Relaxed structures: amorphous Hf57Sc43 oxide

A learned potential made each cell by melting and quenching, and DFT then relaxed it at 0 K.

A cell of the glass, with its volume free (Hf21O66Sc16), relaxed in r2SCAN+rVV10:
103
Lattice="10.8331 0 0 0 10.8331 0 0 0 10.8331" pbc="T T T"
O 8.25 7.818 0.031
Hf 3.971 6.033 0.131
Hf 4.568 2.123 0.156
O 5.948 9.28 0.256
O 6.222 0.967 0.409
O 5.186 4.126 0.402
O 3.742 0.171 0.738
O 2.338 2.525 0.729
O 8.937 10.659 0.723
O 10.789 8.189 1.048
O 10.443 2.796 1.071
O 2.926 7.649 1.235
O 0.993 0.294 1.254
Hf 1.627 9.133 1.344
Hf 0.987 4.248 1.453
O 10.234 5.603 1.462
O 2.803 5.173 1.653
O 5.345 6.265 1.666
Sc 6.587 7.797 1.682
Sc 9.139 8.927 1.936
Hf 5.508 10.56 2.021
Sc 10.067 1.137 2.058
O 4.621 2.448 2.192
Sc 2.531 1.356 2.473
Hf 5.544 4.283 2.477
O 8.229 7.099 2.6
O 7.293 9.575 2.629
O 7.51 4.229 2.813
O 4.837 8.692 2.882
Sc 3.661 6.91 2.99
O 3.979 0.265 3.34
O 0.203 4.163 3.33
Hf 9.391 5.589 3.33
O 1.737 9.659 3.308
O 9.814 10.132 3.416
O 6.421 0.892 3.466
O 0.823 1.478 3.531
O 8.898 1.707 3.654
O 4.679 5.468 3.898
O 10.517 6.915 4.166
O 3.076 2.618 4.412
Hf 8.007 10.693 4.385
Hf 7.721 3.029 4.478
O 5.677 3.37 4.509
Sc 3.468 9.49 4.476
Hf 4.902 1.469 4.706
O 2.909 7.618 4.709
O 2.107 5.144 4.837
Hf 0.478 10.727 4.876
Sc 1.072 3.194 4.959
O 8.811 4.527 5.146
Hf 3.838 4.342 5.297
Hf 1.14 6.865 5.521
O 2.369 10.797 5.634
O 7.497 9.266 5.675
O 7.09 1.472 5.765
O 4.833 10.516 5.782
O 0.332 1.681 6.028
O 9.496 10.772 5.964
O 0.446 8.769 6.17
O 4.492 2.166 6.71
O 0.072 5.552 6.726
Sc 9.193 8.885 6.929
O 2.165 3.641 6.972
O 4.555 4.993 7.055
Sc 6.091 9.514 7.072
Sc 8.989 4.981 7.169
Hf 3.373 0.388 7.347
O 2.19 6.967 7.374
O 8.582 6.983 7.406
O 5.786 7.676 7.484
Hf 10.234 1.054 7.732
Sc 6.575 1.912 7.698
O 7.253 3.859 7.733
O 3.409 9.334 7.925
O 9.901 3.217 7.998
Sc 4.122 6.835 7.958
O 1.455 0.39 8.11
Hf 3.668 3.523 8.181
Sc 1.23 8.915 8.245
Sc 1.174 5.5 8.369
O 10.205 9.853 8.372
O 5.383 0.091 8.514
O 7.578 9.287 8.533
O 8.158 1.071 8.649
Sc 7.305 7.332 8.894
O 3.242 1.728 9.245
O 5.433 2.843 9.182
O 0.38 7.24 9.21
O 3.086 5.067 9.351
O 8.674 5.386 9.528
O 10.668 1.528 9.722
Hf 6.773 4.317 9.68
O 5.832 6.105 9.694
O 3.855 7.631 9.771
Sc 4.182 9.547 9.921
Hf 9.731 3.329 10.031
Hf 7.551 10.621 10.124
Hf 1.612 0.897 10.23
O 0.425 4.741 10.225
O 2.008 9.686 10.178
Hf 9.953 6.691 10.629
O 7.915 3.149 10.742

A cell of the glass, with its volume free (Hf21O66Sc16), relaxed in r2SCAN+rVV10:
103
Lattice="10.877 0 0 0 10.877 0 0 0 10.877" pbc="T T T"
Sc 1.884 1.383 0.065
Hf 1.814 8.143 0.061
O 3.844 2.081 0.166
Hf 9.431 3.497 0.196
O 2.561 6.163 0.233
O 7.775 5.042 0.38
O 1.511 10.203 0.529
O 6.497 10.767 0.525
O 5.154 5.032 0.587
O 0.206 4.569 0.773
O 5.803 7.479 0.842
O 6.058 2.484 1.258
O 3.573 8.555 1.427
Hf 10.385 10.045 1.42
Hf 5.563 9.398 1.578
Sc 7.788 1.283 1.711
Hf 4.048 6.454 1.666
O 0.443 8.146 1.659
O 9.855 1.036 1.99
Hf 6.636 4.357 2.021
O 2.135 1.378 2.14
O 8.49 3.338 2.098
Hf 4.147 2.108 2.32
O 3.308 4.088 2.273
Sc 1.328 4.947 2.374
Sc 2.509 10.123 2.433
O 4.411 0.005 2.547
O 9.054 9.251 2.7
O 10.367 5.877 2.944
O 2.459 6.591 2.94
O 5.271 5.76 3.164
Sc 0.407 1.579 3.335
O 0.688 10.332 3.271
O 6.21 8.846 3.372
O 7.247 0.561 3.469
O 5.741 3.113 3.543
Hf 10.221 7.723 3.511
O 0.519 3.613 3.739
O 7.586 5.296 3.657
Hf 9.335 4.312 3.867
O 3.404 2.344 4.32
Sc 4.157 4.236 4.323
O 2.748 9.216 4.288
Hf 6.525 6.957 4.479
O 8.459 7.668 4.533
Hf 8.016 9.848 4.499
O 8.959 2.441 4.554
Hf 2.624 7.18 4.91
O 4.561 7.545 4.919
Sc 6.922 2.074 4.952
Sc 4.636 9.628 4.981
O 2.503 5.142 5.094
O 0.635 7.863 5.076
O 0.569 1.212 5.269
O 9.805 10.11 5.335
Hf 1.017 10.08 5.387
O 5.333 0.674 5.547
O 10.005 5.111 5.534
Hf 0.949 4.148 5.939
O 6.702 8.982 5.855
O 2.768 0.064 6.092
O 7.732 0.553 6.059
Sc 9.62 1.306 6.16
O 4.839 3.586 6.173
Hf 3.696 1.827 6.325
O 6.35 6.24 6.349
O 7.617 3.544 6.637
O 2.071 2.841 7.031
O 10.367 3.072 6.951
O 2.651 7.204 6.961
O 4.57 9.302 7.135
O 1.049 9.43 7.31
Hf 6.215 10.676 7.289
Hf 6.122 4.446 7.478
Sc 9.263 4.891 7.455
O 9.429 7.01 7.453
Sc 0.487 7.473 7.476
Sc 7.607 7.722 7.491
O 0.741 5.354 7.583
O 4.448 0.867 8.044
Sc 2.787 10.316 8.058
O 10.051 0.894 8.151
Hf 4.221 7.586 8.154
O 7.848 9.63 8.16
Hf 0.577 2.411 8.558
O 7.524 5.552 8.571
O 6.92 1.036 8.669
O 4.654 5.701 8.912
O 1.85 0.887 9.009
O 6.136 7.787 8.958
O 5.539 3.39 9.175
Hf 8.656 0.196 9.328
O 10.017 4.179 9.266
O 3.171 8.688 9.431
O 0.679 7.337 9.547
O 2.001 3.666 9.623
Sc 0.841 5.299 9.801
Sc 3.877 4.063 10.118
Sc 5.816 1.669 10.183
Hf 6.395 6.148 10.17
O 8.232 1.879 10.617
O 0.045 2.074 10.57
O 9.368 9.854 10.677

A cell of the glass, with its volume free (Hf21O66Sc16), relaxed in r2SCAN+rVV10:
103
Lattice="10.6655 0 0 0 10.6655 0 0 0 10.6655" pbc="T T T"
O 8.237 3.219 -0.001
O 7.307 8.504 0.143
Sc 4.516 1.316 0.517
Hf 9.261 4.969 0.487
O 2.386 7.799 0.488
O 6.326 0.235 0.622
Hf 2.22 3.554 0.754
O 2.831 10.646 0.789
O 7.114 5.565 0.904
O 0.389 6.051 0.931
O 10.451 9.227 1.032
Hf 5.31 4.587 1.106
O 4.708 8.807 1.125
Sc 7.737 1.665 1.195
O 3.442 5.203 1.556
O 0.698 1.33 1.667
O 5.932 2.524 1.726
O 3.345 2.311 1.971
Hf 3.517 7.372 2.084
Hf 6.476 8.896 2.107
O 1.17 3.848 2.409
O 8.065 10.365 2.366
O 9.238 4.996 2.482
Sc 2.313 0.34 2.707
O 5.384 7.025 2.731
O 8.049 7.698 2.677
O 8.624 2.113 2.892
Hf 9.693 8.962 2.884
Sc 10.628 2.419 3.137
Hf 0.437 5.533 3.14
O 5.623 4.555 3.211
Sc 7.327 5.842 3.288
O 3.02 8.943 3.361
Hf 4.788 2.563 3.509
O 4.121 0.597 3.622
O 0.027 7.411 3.644
O 2.427 6.31 3.68
O 0.608 10.035 3.753
O 6.183 9.517 4.126
Hf 7.934 0.641 4.238
O 1.605 1.758 4.264
O 6.267 1.761 4.65
Sc 4.439 5.812 4.633
Sc 1.684 7.979 4.727
O 8.813 9.499 4.701
O 3.781 3.779 4.769
O 0.249 4.211 4.829
O 7.987 4.774 4.833
Hf 4.24 9.758 5.014
O 9.619 1.571 5.139
O 6.297 6.778 5.094
Hf 0.661 0.421 5.517
O 3.706 7.654 5.548
Sc 2.037 3.336 5.568
Sc 9.118 3.58 5.799
Hf 7.299 8.562 5.816
O 2.209 9.73 5.916
O 8.634 7.175 6.164
O 7.543 0.184 6.32
O 4.19 0.724 6.295
O 0.724 7.334 6.438
Sc 7 5.417 6.568
O 5.464 9.182 6.649
Hf 6.013 1.548 6.749
O 7.173 3.153 6.689
O 1.431 1.787 6.918
O 4.716 5.498 6.856
O 10.461 10.097 7.056
O 2.503 3.944 7.44
O 8.857 4.845 7.409
Hf 4.605 7.481 7.395
Hf 9.841 6.635 7.617
Sc 1.374 8.848 7.63
O 6.645 7.087 7.728
Hf 9.002 0.442 7.92
Sc 3.12 1.134 8.049
O 9.698 2.44 7.961
O 4.711 2.55 7.958
O 8.071 9.311 8.439
O 0.473 5.361 8.452
O 2.846 7.594 8.502
O 7.111 1.224 8.638
Hf 0.846 3.366 8.592
Hf 4.246 4.361 8.615
Sc 7.846 3.311 8.661
O 6.473 4.722 8.749
O 0.136 7.93 9.03
O 2.031 10.211 8.959
O 5.24 8.374 9.235
O 4.558 0.244 9.352
Hf 6.412 10.006 9.491
O 2.02 2.089 9.741
O 8.789 6.455 9.699
Hf 6.653 6.696 9.746
O 9.662 0.172 9.809
O 2.482 4.783 9.772
Hf 1.473 6.518 9.915
O 4.847 5.899 10.124
Sc 3.482 9.151 10.112
Sc 9.296 8.752 10.166
O 4.4 3.263 10.469
O 0.162 3.685 10.521
Sc 0.908 0.34 10.632

A cell of the glass, with its volume free (Hf21O66Sc16), relaxed in r2SCAN+rVV10:
103
Lattice="10.6504 0 0 0 10.6504 0 0 0 10.6504" pbc="T T T"
O 2.958 2.417 0.15
O 4.147 4.949 0.111
O 1.84 5.704 0.121
O 4.846 7.901 0.055
O 0.921 0.673 0.386
O 8.995 1.376 0.412
Hf 5.154 0.734 0.486
Hf 6.732 8.395 0.473
O 6.342 4.286 0.844
Hf 3.373 6.868 0.899
Hf 0.002 5.29 0.976
O 8.936 4.227 1.095
O 8.624 9.49 1.062
Sc 1.844 9.764 1.227
O 8.097 6.992 1.317
O 0.225 7.233 1.27
Hf 1.479 2.327 1.662
O 5.892 9.941 1.757
Sc 4.68 4.011 1.934
O 5.174 1.979 2.075
Hf 7.466 5.276 2.125
Hf 9.099 0.608 2.217
O 2.768 8.3 2.287
Hf 9.58 8.146 2.403
O 0.669 4.171 2.546
O 2.423 0.616 2.635
O 3.468 5.715 2.638
O 5.903 7.455 2.624
O 0.06 9.819 2.669
O 2.915 3.206 2.947
O 10.648 1.732 3.032
O 8.124 2.257 3.017
O 5.931 4.889 3.464
Sc 3.902 1.584 3.658
Hf 6.008 9.21 3.698
O 8.669 5.24 3.789
O 7.812 10.466 3.788
O 0.354 7.251 3.878
Sc 9.687 3.415 3.99
Sc 2.042 4.815 3.974
Sc 4.747 6.52 4.038
O 8.548 7.991 4.138
Hf 2.097 8.226 4.154
O 5.252 0.307 4.485
Hf 6.905 1.684 4.524
O 4.188 8.6 4.548
Sc 1.002 0.843 4.698
O 5.26 2.881 4.928
O 0.269 4.885 5.011
O 2.716 6.553 5.026
Hf 9.605 6.494 5.264
O 2.898 1.442 5.429
O 1.833 9.714 5.421
O 8.19 3.094 5.466
O 0.206 2.492 5.622
O 6.593 8.651 5.579
Sc 6.662 4.586 5.706
Hf 8.45 9.488 5.745
O 10.077 0.112 5.8
O 2.672 4.235 5.926
O 5.118 6.017 5.965
O 7.439 0.764 6.234
Sc 3.848 10.318 6.175
O 9.921 8.22 6.325
O 7.702 6.207 6.576
Hf 4.126 2.928 6.707
Sc 9.298 1.717 6.907
Hf 0.708 4.095 6.89
Hf 3.261 6.117 7.039
O 10.121 5.758 7.143
O 4.743 1.154 7.272
O 6.044 3.593 7.268
Sc 6.149 7.657 7.307
Sc 0.65 9.434 7.279
O 2.091 7.785 7.62
O 5.177 9.453 7.672
O 8.067 9.667 7.82
O 2.548 10.286 7.946
Hf 6.483 0.507 8.144
O 2.171 2.661 8.122
O 10.043 3.226 8.114
O 1.72 5.332 8.232
O 4.038 4.377 8.265
O 4.496 7.039 8.276
O 0.09 0.537 8.413
Hf 8.562 6.073 8.486
O 8.23 1.525 8.69
O 10.388 8.676 9.039
Sc 3.68 8.791 8.983
O 7.771 4.402 9.173
O 7.235 7.411 9.222
Hf 1.927 1.013 9.257
Sc 0.923 7.105 9.268
Sc 5.788 4.007 9.418
Sc 9.165 10.273 9.511
O 5.698 1.987 9.655
Hf 2.584 4.121 9.697
O 10.031 5.793 9.766
Hf 9.146 3.039 9.932
O 6.549 10.186 9.999
O 2.254 8.209 10.387
O 3.469 10.522 10.433
O 0.558 3.385 10.618
